Relaxed surfaces of TiWPd6 (P4/mmm)

Miller indices refer to the conventional cell with roughly a = 3.9 Å, c = 7.8 Å. A slab's termination, or an adsorbate's site, needn't be the most stable one. Unless it was free, the lattice is the bulk crystal's, which may come from another functional.

A (112) slab (24 Pd, 4 Ti and 4 W atoms), relaxed in r2SCAN:
32
Lattice="5.4667 0 0 0 9.6247 0 0 0 21.5164" pbc="T T F"
Pd 2.733 1.708 7.327
Pd 2.733 6.509 7.329
Pd 1.371 4.123 7.364
Pd 4.095 4.123 7.364
Pd 1.378 9.016 7.382
Pd 4.089 9.016 7.382
W 0 1.776 7.617
Ti 0 6.47 7.57
W 2.733 0.168 9.516
Ti 2.733 5.014 9.493
Pd 0 0.156 9.624
Pd 0 4.957 9.621
Pd 1.366 7.408 9.642
Pd 4.1 7.408 9.642
Pd 1.379 2.548 9.66
Pd 4.088 2.548 9.66
Pd 1.367 0.974 11.875
Pd 4.1 0.974 11.875
Pd 2.733 3.425 11.896
Pd 1.355 5.834 11.857
Pd 4.112 5.834 11.857
Pd 2.733 8.226 11.893
Ti 0 3.368 12.023
W 0 8.214 12
Ti 2.733 1.911 13.947
W 2.733 6.606 13.9
Pd 1.356 8.99 14.134
Pd 4.111 8.99 14.134
Pd 0 1.873 14.188
Pd 1.362 4.258 14.152
Pd 4.105 4.258 14.152
Pd 0 6.674 14.189

A (112) slab with H added as an adsorbate (1 H, 48 Pd, 8 Ti and 8 W atoms), relaxed in r2SCAN with the first 32 atoms held:
65
Lattice="-10.9334 0 0 -5.4667 -9.6247 0 0 0 21.5164" pbc="T T F"
Pd -13.667 -7.917 6.077
Pd -8.2 -7.917 6.077
Pd -12.305 -5.501 6.114
Pd -9.562 -5.501 6.114
Pd -6.838 -5.501 6.114
Pd -4.095 -5.501 6.114
Pd -8.2 -3.116 6.079
Pd -2.733 -3.116 6.079
Pd -9.556 -0.608 6.132
Pd -6.845 -0.608 6.132
Pd -4.089 -0.608 6.132
Pd -1.378 -0.608 6.132
Ti -10.933 -3.154 6.32
Ti -5.467 -3.154 6.32
W -10.933 -7.849 6.367
W -5.467 -7.849 6.367
Ti -8.2 -4.611 8.243
Ti -2.733 -4.611 8.243
W -13.667 -9.457 8.266
W -8.2 -9.457 8.266
Pd -10.933 -9.469 8.374
Pd -5.467 -9.469 8.374
Pd -12.312 -7.077 8.41
Pd -9.555 -7.077 8.41
Pd -6.845 -7.077 8.41
Pd -4.088 -7.077 8.41
Pd -10.933 -4.668 8.371
Pd -5.467 -4.668 8.371
Pd -9.567 -2.217 8.392
Pd -6.833 -2.217 8.392
Pd -4.1 -2.217 8.392
Pd -1.366 -2.217 8.392
Pd -15.036 -8.644 10.628
Pd -12.301 -8.646 10.62
Pd -9.566 -8.646 10.62
Pd -6.831 -8.644 10.628
Pd -12.288 -3.79 10.603
Pd -9.579 -3.79 10.603
Pd -6.823 -3.796 10.612
Pd -4.111 -3.796 10.612
Pd -8.2 -1.395 10.635
Pd -2.734 -1.395 10.635
Pd -13.674 -6.199 10.653
Pd -8.193 -6.199 10.653
W -10.933 -1.407 10.744
W -5.467 -1.415 10.744
Ti -5.467 -6.257 10.759
Ti -10.933 -6.249 10.774
W -8.208 -3.01 12.648
W -2.726 -3.01 12.648
Ti -13.629 -7.734 12.685
Ti -8.238 -7.734 12.685
Pd -10.933 -7.746 12.945
Pd -12.295 -5.362 12.903
Pd -9.572 -5.362 12.903
Pd -6.832 -5.359 12.931
Pd -4.102 -5.359 12.931
Pd -10.933 -2.946 12.934
Pd -5.467 -2.932 12.929
Pd -9.579 -0.63 12.878
Pd -6.823 -0.619 12.878
Pd -4.11 -0.619 12.878
Pd -1.355 -0.63 12.878
Pd -5.467 -7.76 12.96
H -5.467 -6.216 13.882

A (112) slab with H added as an adsorbate (1 H, 48 Pd, 8 Ti and 8 W atoms), relaxed in r2SCAN with the first 32 atoms held:
65
Lattice="-10.9334 0 0 -5.4667 -9.6247 0 0 0 21.5164" pbc="T T F"
Pd -13.667 -7.917 6.077
Pd -8.2 -7.917 6.077
Pd -12.305 -5.501 6.114
Pd -9.562 -5.501 6.114
Pd -6.838 -5.501 6.114
Pd -4.095 -5.501 6.114
Pd -8.2 -3.116 6.079
Pd -2.733 -3.116 6.079
Pd -9.556 -0.608 6.132
Pd -6.845 -0.608 6.132
Pd -4.089 -0.608 6.132
Pd -1.378 -0.608 6.132
Ti -10.933 -3.154 6.32
Ti -5.467 -3.154 6.32
W -10.933 -7.849 6.367
W -5.467 -7.849 6.367
Ti -8.2 -4.611 8.243
Ti -2.733 -4.611 8.243
W -13.667 -9.457 8.266
W -8.2 -9.457 8.266
Pd -10.933 -9.469 8.374
Pd -5.467 -9.469 8.374
Pd -12.312 -7.077 8.41
Pd -9.555 -7.077 8.41
Pd -6.845 -7.077 8.41
Pd -4.088 -7.077 8.41
Pd -10.933 -4.668 8.371
Pd -5.467 -4.668 8.371
Pd -9.567 -2.217 8.392
Pd -6.833 -2.217 8.392
Pd -4.1 -2.217 8.392
Pd -1.366 -2.217 8.392
Pd -15.034 -8.663 10.62
Pd -9.571 -8.652 10.619
Pd -12.304 -8.644 10.622
Pd -6.837 -8.65 10.618
Pd -13.674 -6.197 10.638
Pd -8.207 -6.199 10.644
Pd -12.295 -3.796 10.601
Pd -9.578 -3.787 10.61
Pd -6.814 -3.803 10.61
Pd -4.103 -3.781 10.64
Pd -8.186 -1.4 10.637
Pd -2.734 -1.383 10.619
W -10.943 -1.424 10.743
Ti -10.936 -6.252 10.773
Ti -5.46 -6.27 10.78
W -5.469 -1.418 10.751
W -8.182 -3.018 12.648
Ti -13.689 -7.716 12.689
Ti -8.211 -7.72 12.694
W -2.691 -2.98 12.706
Pd -10.907 -7.754 12.936
Pd -5.481 -7.779 12.941
Pd -12.297 -5.398 12.884
Pd -6.844 -5.406 12.906
Pd -4.112 -5.412 12.91
Pd -9.573 -5.349 12.908
Pd -10.968 -2.961 12.943
Pd -9.577 -0.66 12.878
Pd -6.822 -0.603 12.879
Pd -4.114 -0.636 12.875
Pd -1.356 -0.635 12.877
Pd -5.545 -2.959 12.977
H -3.811 -3.742 13.9

A (112) slab with H added as an adsorbate (1 H, 48 Pd, 8 Ti and 8 W atoms), relaxed in r2SCAN with the first 32 atoms held:
65
Lattice="-10.9334 0 0 -5.4667 -9.6247 0 0 0 21.5164" pbc="T T F"
Pd -13.667 -7.917 6.077
Pd -8.2 -7.917 6.077
Pd -12.305 -5.501 6.114
Pd -9.562 -5.501 6.114
Pd -6.838 -5.501 6.114
Pd -4.095 -5.501 6.114
Pd -8.2 -3.116 6.079
Pd -2.733 -3.116 6.079
Pd -9.556 -0.608 6.132
Pd -6.845 -0.608 6.132
Pd -4.089 -0.608 6.132
Pd -1.378 -0.608 6.132
Ti -10.933 -3.154 6.32
Ti -5.467 -3.154 6.32
W -10.933 -7.849 6.367
W -5.467 -7.849 6.367
Ti -8.2 -4.611 8.243
Ti -2.733 -4.611 8.243
W -13.667 -9.457 8.266
W -8.2 -9.457 8.266
Pd -10.933 -9.469 8.374
Pd -5.467 -9.469 8.374
Pd -12.312 -7.077 8.41
Pd -9.555 -7.077 8.41
Pd -6.845 -7.077 8.41
Pd -4.088 -7.077 8.41
Pd -10.933 -4.668 8.371
Pd -5.467 -4.668 8.371
Pd -9.567 -2.217 8.392
Pd -6.833 -2.217 8.392
Pd -4.1 -2.217 8.392
Pd -1.366 -2.217 8.392
Pd -15.03 -8.653 10.617
Pd -12.303 -8.653 10.617
Pd -9.568 -8.644 10.622
Pd -6.832 -8.644 10.622
Pd -13.667 -6.2 10.628
Pd -8.2 -6.195 10.643
Pd -12.299 -3.773 10.639
Pd -9.58 -3.794 10.608
Pd -6.82 -3.794 10.608
Pd -4.101 -3.773 10.639
Pd -8.2 -1.4 10.634
Pd -2.733 -1.36 10.59
W -10.939 -1.417 10.746
W -5.461 -1.417 10.746
Ti -10.935 -6.261 10.781
Ti -5.465 -6.261 10.781
Ti -13.667 -7.711 12.688
Ti -8.2 -7.708 12.698
W -8.2 -3.019 12.652
W -2.733 -2.976 12.717
Pd -10.916 -7.766 12.931
Pd -5.484 -7.766 12.931
Pd -12.29 -5.394 12.892
Pd -9.563 -5.373 12.91
Pd -6.837 -5.373 12.91
Pd -4.11 -5.394 12.892
Pd -10.903 -2.942 12.933
Pd -5.497 -2.942 12.933
Pd -9.578 -0.621 12.875
Pd -6.823 -0.621 12.875
Pd -4.107 -0.649 12.876
Pd -1.359 -0.649 12.876
H -2.733 -4.279 13.952

A (112) slab with N added as an adsorbate (1 N, 48 Pd, 8 Ti and 8 W atoms), relaxed in r2SCAN with the first 32 atoms held:
65
Lattice="-10.9334 0 0 -5.4667 -9.6247 0 0 0 21.5164" pbc="T T F"
Pd -13.667 -7.917 6.077
Pd -8.2 -7.917 6.077
Pd -12.305 -5.501 6.114
Pd -9.562 -5.501 6.114
Pd -6.838 -5.501 6.114
Pd -4.095 -5.501 6.114
Pd -8.2 -3.116 6.079
Pd -2.733 -3.116 6.079
Pd -9.556 -0.608 6.132
Pd -6.845 -0.608 6.132
Pd -4.089 -0.608 6.132
Pd -1.378 -0.608 6.132
Ti -10.933 -3.154 6.32
Ti -5.467 -3.154 6.32
W -10.933 -7.849 6.367
W -5.467 -7.849 6.367
Ti -8.2 -4.611 8.243
Ti -2.733 -4.611 8.243
W -13.667 -9.457 8.266
W -8.2 -9.457 8.266
Pd -10.933 -9.469 8.374
Pd -5.467 -9.469 8.374
Pd -12.312 -7.077 8.41
Pd -9.555 -7.077 8.41
Pd -6.845 -7.077 8.41
Pd -4.088 -7.077 8.41
Pd -10.933 -4.668 8.371
Pd -5.467 -4.668 8.371
Pd -9.567 -2.217 8.392
Pd -6.833 -2.217 8.392
Pd -4.1 -2.217 8.392
Pd -1.366 -2.217 8.392
Pd -12.295 -8.669 10.614
Pd -15.025 -8.645 10.616
Pd -9.56 -8.643 10.613
Pd -6.823 -8.64 10.614
Pd -13.639 -6.199 10.645
Pd -8.188 -6.193 10.636
Pd -12.3 -3.787 10.643
Pd -9.583 -3.807 10.611
Pd -6.817 -3.784 10.617
Pd -4.097 -3.822 10.598
Pd -8.209 -1.397 10.625
Pd -2.727 -1.357 10.589
W -5.431 -1.437 10.741
Ti -10.941 -6.259 10.78
Ti -5.456 -6.247 10.776
W -10.936 -1.438 10.751
W -8.231 -3.005 12.645
Ti -13.649 -7.727 12.693
Ti -8.184 -7.727 12.685
W -2.769 -2.957 12.793
Pd -10.918 -7.803 12.919
Pd -5.508 -7.758 12.935
Pd -9.544 -5.445 12.904
Pd -4.119 -5.42 12.865
Pd -6.835 -5.343 12.908
Pd -5.447 -2.957 12.947
Pd -6.827 -0.668 12.872
Pd -9.568 -0.58 12.877
Pd -4.121 -0.623 12.887
Pd -1.344 -0.604 12.858
Pd -12.301 -5.507 12.98
Pd -10.795 -2.972 13.014
N -12.696 -3.645 14.05

A (112) slab with N added as an adsorbate (1 N, 48 Pd, 8 Ti and 8 W atoms), relaxed in r2SCAN with the first 32 atoms held:
65
Lattice="-10.9334 0 0 -5.4667 -9.6247 0 0 0 21.5164" pbc="T T F"
Pd -13.667 -7.917 6.077
Pd -8.2 -7.917 6.077
Pd -12.305 -5.501 6.114
Pd -9.562 -5.501 6.114
Pd -6.838 -5.501 6.114
Pd -4.095 -5.501 6.114
Pd -8.2 -3.116 6.079
Pd -2.733 -3.116 6.079
Pd -9.556 -0.608 6.132
Pd -6.845 -0.608 6.132
Pd -4.089 -0.608 6.132
Pd -1.378 -0.608 6.132
Ti -10.933 -3.154 6.32
Ti -5.467 -3.154 6.32
W -10.933 -7.849 6.367
W -5.467 -7.849 6.367
Ti -8.2 -4.611 8.243
Ti -2.733 -4.611 8.243
W -13.667 -9.457 8.266
W -8.2 -9.457 8.266
Pd -10.933 -9.469 8.374
Pd -5.467 -9.469 8.374
Pd -12.312 -7.077 8.41
Pd -9.555 -7.077 8.41
Pd -6.845 -7.077 8.41
Pd -4.088 -7.077 8.41
Pd -10.933 -4.668 8.371
Pd -5.467 -4.668 8.371
Pd -9.567 -2.217 8.392
Pd -6.833 -2.217 8.392
Pd -4.1 -2.217 8.392
Pd -1.366 -2.217 8.392
Pd -12.286 -8.664 10.62
Pd -9.549 -8.657 10.614
Pd -6.811 -8.669 10.636
Pd -15.011 -8.64 10.599
Pd -13.647 -6.19 10.645
Pd -8.18 -6.208 10.64
Pd -12.291 -3.77 10.641
Pd -9.582 -3.801 10.622
Pd -6.824 -3.796 10.605
Pd -4.119 -3.843 10.552
Pd -8.197 -1.402 10.633
Pd -2.73 -1.405 10.627
W -10.917 -1.421 10.739
W -5.428 -1.448 10.739
Ti -10.928 -6.262 10.77
Ti -5.45 -6.245 10.771
W -8.184 -3.016 12.647
Ti -13.621 -7.712 12.681
Ti -8.164 -7.732 12.691
W -2.762 -2.975 12.795
Pd -10.93 -7.78 12.937
Pd -5.445 -7.733 12.917
Pd -12.249 -5.409 12.881
Pd -9.525 -5.437 12.9
Pd -6.804 -5.352 12.9
Pd -4.072 -5.369 12.906
Pd -5.442 -2.968 12.945
Pd -6.809 -0.667 12.877
Pd -4.115 -0.617 12.864
Pd -1.317 -0.556 12.938
Pd -9.528 -0.536 12.86
Pd -10.735 -2.946 13.002
N -1.637 -2.499 14.064
